Relaxed surfaces of Y3GeN2 (P63/mmc)

Miller indices refer to the conventional cell with roughly a = 3.5 Å, c = 20.0 Å. A slab's termination, or an adsorbate's site, needn't be the most stable one. Unless it was free, the lattice is the bulk crystal's, which may come from another functional.

A (10-10) slab (6 Ge, 12 N and 18 Y atoms), relaxed in r2SCAN with the first 20 atoms held:
36
Lattice="3.5006 0 0 0 19.9476 0 0 0 27.4266" pbc="T T F"
Y 0 2.727 11.692
Y 0 7.247 11.692
N 0 11.422 11.692
N 0 18.499 11.692
N 1.75 1.449 12.703
N 1.75 8.525 12.703
Y 1.75 12.701 12.703
Y 1.75 17.221 12.703
Y 0 0 13.713
Ge 0 4.987 13.713
Y 0 9.974 13.713
Ge 0 14.961 13.713
Y 1.75 2.727 14.724
Y 1.75 7.247 14.724
N 1.75 11.422 14.724
N 1.75 18.499 14.724
N 0 1.449 15.734
N 0 8.525 15.734
Y 0 12.701 15.734
Y 0 17.221 15.734
Ge 0 4.987 8.317
Y 1.75 2.541 8.686
Y 1.75 7.433 8.686
N 0 1.419 9.735
N 0 8.555 9.735
Ge 1.75 4.987 10.32
Y 1.75 10.027 10.792
Y 1.75 19.895 10.792
Y 1.75 0.053 16.635
Y 1.75 9.921 16.635
Ge 1.75 14.961 17.106
N 0 11.392 17.691
N 0 18.529 17.691
Y 1.75 12.515 18.74
Y 1.75 17.407 18.74
Ge 0 14.961 19.11

A (10-10) slab (6 Ge, 12 N and 18 Y atoms), relaxed in r2SCAN with the first 20 atoms held:
36
Lattice="3.5006 0 0 0 19.9476 0 0 0 27.4266" pbc="T T F"
Ge 0 4.987 7.067
Y 1.75 2.541 7.436
Y 1.75 7.433 7.436
N 0 1.419 8.485
N 0 8.555 8.485
Ge 1.75 4.987 9.07
Y 1.75 10.027 9.542
Y 1.75 19.895 9.542
Y 0 2.727 10.442
Y 0 7.247 10.442
N 0 11.422 10.442
N 0 18.499 10.442
N 1.75 1.449 11.453
N 1.75 8.525 11.453
Y 1.75 12.701 11.453
Y 1.75 17.221 11.453
Y 0 0 12.463
Ge 0 4.987 12.463
Y 0 9.974 12.463
Ge 0 14.961 12.463
Y 1.75 2.728 13.539
Y 1.75 7.246 13.539
N 1.75 11.477 13.507
N 1.75 18.444 13.507
N 0 1.344 14.391
N 0 8.63 14.391
Y 0 12.839 14.51
Y 0 17.082 14.51
Y 1.75 10.023 15.352
Y 1.75 19.898 15.352
Ge 1.75 14.961 15.96
N 0 11.44 16.436
N 0 18.481 16.436
Y 1.75 12.512 17.532
Y 1.75 17.41 17.532
Ge 0 14.961 17.882

A (10-10) slab with O added as an adsorbate (12 Ge, 24 N, 1 O and 36 Y atoms), relaxed in r2SCAN with the first 40 atoms held:
73
Lattice="7.0013 0 0 0 19.9476 0 0 0 27.4266" pbc="T T F"
Ge 0 4.987 7.067
Ge 3.501 4.987 7.067
Y 1.75 2.541 7.436
Y 5.251 2.541 7.436
Y 1.75 7.433 7.436
Y 5.251 7.433 7.436
N 0 1.419 8.485
N 3.501 1.419 8.485
N 0 8.555 8.485
N 3.501 8.555 8.485
Ge 1.75 4.987 9.07
Ge 5.251 4.987 9.07
Y 1.75 10.027 9.542
Y 5.251 10.027 9.542
Y 1.75 19.895 9.542
Y 5.251 19.895 9.542
Y 0 2.727 10.442
Y 3.501 2.727 10.442
Y 0 7.247 10.442
Y 3.501 7.247 10.442
N 0 11.422 10.442
N 3.501 11.422 10.442
N 0 18.499 10.442
N 3.501 18.499 10.442
N 1.75 1.449 11.453
N 5.251 1.449 11.453
N 1.75 8.525 11.453
N 5.251 8.525 11.453
Y 1.75 12.701 11.453
Y 5.251 12.701 11.453
Y 1.75 17.221 11.453
Y 5.251 17.221 11.453
Y 0 0 12.463
Y 3.501 0 12.463
Ge 0 4.987 12.463
Ge 3.501 4.987 12.463
Y 0 9.974 12.463
Y 3.501 9.974 12.463
Ge 0 14.961 12.463
Ge 3.501 14.961 12.463
Y 1.751 7.253 13.539
Y 5.251 7.253 13.539
N 1.744 11.47 13.502
N 5.257 11.47 13.502
N 1.76 18.44 13.494
N 5.241 18.44 13.494
Y 1.75 2.726 13.553
Y 5.252 2.726 13.553
N 0 1.384 14.344
N 3.501 1.386 14.333
N 0 8.624 14.39
N 3.501 8.625 14.391
Y 3.501 12.812 14.489
Y 0 12.853 14.537
Y 0 17.067 14.544
Y 3.501 17.127 14.604
Y 1.747 10.025 15.349
Y 5.254 10.025 15.349
Y 1.752 19.873 15.383
Y 5.248 19.874 15.383
Ge 1.866 14.97 15.948
Ge 5.135 14.969 15.947
N 0 18.534 16.236
N 0 11.423 16.439
N 3.5 11.421 16.437
N 3.5 18.634 16.401
Y 1.759 12.529 17.51
Y 5.242 12.528 17.51
Ge -0.001 14.92 17.704
Y 1.579 17.528 17.786
Y 5.428 17.53 17.788
Ge 3.501 14.992 18.013
O 0.003 18.047 19.008

A (10-10) slab with O added as an adsorbate (12 Ge, 24 N, 1 O and 36 Y atoms), relaxed in r2SCAN with the first 40 atoms held:
73
Lattice="7.0013 0 0 0 19.9476 0 0 0 27.4266" pbc="T T F"
Ge 0 4.987 7.067
Ge 3.501 4.987 7.067
Y 1.75 2.541 7.436
Y 5.251 2.541 7.436
Y 1.75 7.433 7.436
Y 5.251 7.433 7.436
N 0 1.419 8.485
N 3.501 1.419 8.485
N 0 8.555 8.485
N 3.501 8.555 8.485
Ge 1.75 4.987 9.07
Ge 5.251 4.987 9.07
Y 1.75 10.027 9.542
Y 5.251 10.027 9.542
Y 1.75 19.895 9.542
Y 5.251 19.895 9.542
Y 0 2.727 10.442
Y 3.501 2.727 10.442
Y 0 7.247 10.442
Y 3.501 7.247 10.442
N 0 11.422 10.442
N 3.501 11.422 10.442
N 0 18.499 10.442
N 3.501 18.499 10.442
N 1.75 1.449 11.453
N 5.251 1.449 11.453
N 1.75 8.525 11.453
N 5.251 8.525 11.453
Y 1.75 12.701 11.453
Y 5.251 12.701 11.453
Y 1.75 17.221 11.453
Y 5.251 17.221 11.453
Y 0 0 12.463
Y 3.501 0 12.463
Ge 0 4.987 12.463
Ge 3.501 4.987 12.463
Y 0 9.974 12.463
Y 3.501 9.974 12.463
Ge 0 14.961 12.463
Ge 3.501 14.961 12.463
Y 1.749 2.719 13.543
Y 5.252 2.719 13.543
Y 1.75 7.254 13.538
Y 5.251 7.254 13.538
N 1.756 11.483 13.511
N 5.245 11.483 13.511
N 1.757 18.435 13.508
N 5.245 18.435 13.508
N 0 1.352 14.384
N 3.501 1.351 14.38
N 0 8.631 14.394
N 3.5 8.63 14.391
Y 0 12.826 14.505
Y 3.501 12.848 14.527
Y 0 17.089 14.489
Y 3.501 17.084 14.543
Y 1.75 10.019 15.347
Y 5.251 10.019 15.347
Y 1.758 19.885 15.36
Y 5.244 19.885 15.36
Ge 1.703 14.961 15.979
Ge 5.298 14.96 15.979
N 3.5 11.423 16.448
N 0 11.455 16.441
N 0 18.485 16.386
N 3.5 18.529 16.43
Y 1.776 12.47 17.543
Y 5.225 12.47 17.543
Y 1.693 17.384 17.565
Y 5.309 17.382 17.565
Ge 3.5 14.952 17.802
Ge -0.001 14.802 17.862
O 0 16.502 18.695

A (10-10) slab (12 Ge, 24 N and 36 Y atoms), relaxed in r2SCAN with the first 40 atoms held:
72
Lattice="7.0013 0 0 0 19.9476 0 0 0 27.4266" pbc="T T F"
Ge 0 4.987 7.067
Ge 3.501 4.987 7.067
Y 1.75 2.541 7.436
Y 5.251 2.541 7.436
Y 1.75 7.433 7.436
Y 5.251 7.433 7.436
N 0 1.419 8.485
N 3.501 1.419 8.485
N 0 8.555 8.485
N 3.501 8.555 8.485
Ge 1.75 4.987 9.07
Ge 5.251 4.987 9.07
Y 1.75 10.027 9.542
Y 5.251 10.027 9.542
Y 1.75 19.895 9.542
Y 5.251 19.895 9.542
Y 0 2.727 10.442
Y 3.501 2.727 10.442
Y 0 7.247 10.442
Y 3.501 7.247 10.442
N 0 11.422 10.442
N 3.501 11.422 10.442
N 0 18.499 10.442
N 3.501 18.499 10.442
N 1.75 1.449 11.453
N 5.251 1.449 11.453
N 1.75 8.525 11.453
N 5.251 8.525 11.453
Y 1.75 12.701 11.453
Y 5.251 12.701 11.453
Y 1.75 17.221 11.453
Y 5.251 17.221 11.453
Y 0 0 12.463
Y 3.501 0 12.463
Ge 0 4.987 12.463
Ge 3.501 4.987 12.463
Y 0 9.974 12.463
Y 3.501 9.974 12.463
Ge 0 14.961 12.463
Ge 3.501 14.961 12.463
Y 1.75 2.721 13.539
Y 5.251 2.721 13.539
Y 1.75 7.253 13.54
Y 5.251 7.253 13.54
N 1.75 11.48 13.508
N 5.251 11.48 13.508
N 1.75 18.442 13.508
N 5.251 18.442 13.508
N 0 1.344 14.392
N 3.501 1.344 14.392
N 0 8.63 14.392
N 3.501 8.63 14.392
Y 0 12.835 14.513
Y 3.501 12.835 14.513
Y 0 17.087 14.513
Y 3.501 17.086 14.513
Y 1.75 10.024 15.353
Y 5.251 10.024 15.353
Y 1.75 19.897 15.353
Y 5.251 19.897 15.353
Ge 1.75 14.961 15.966
Ge 5.251 14.961 15.966
N 0 11.44 16.438
N 3.501 11.441 16.439
N 0 18.481 16.436
N 3.501 18.48 16.438
Y 1.75 12.506 17.537
Y 5.251 12.506 17.537
Y 1.75 17.415 17.536
Y 5.251 17.415 17.536
Ge 0 14.961 17.902
Ge 3.501 14.961 17.902
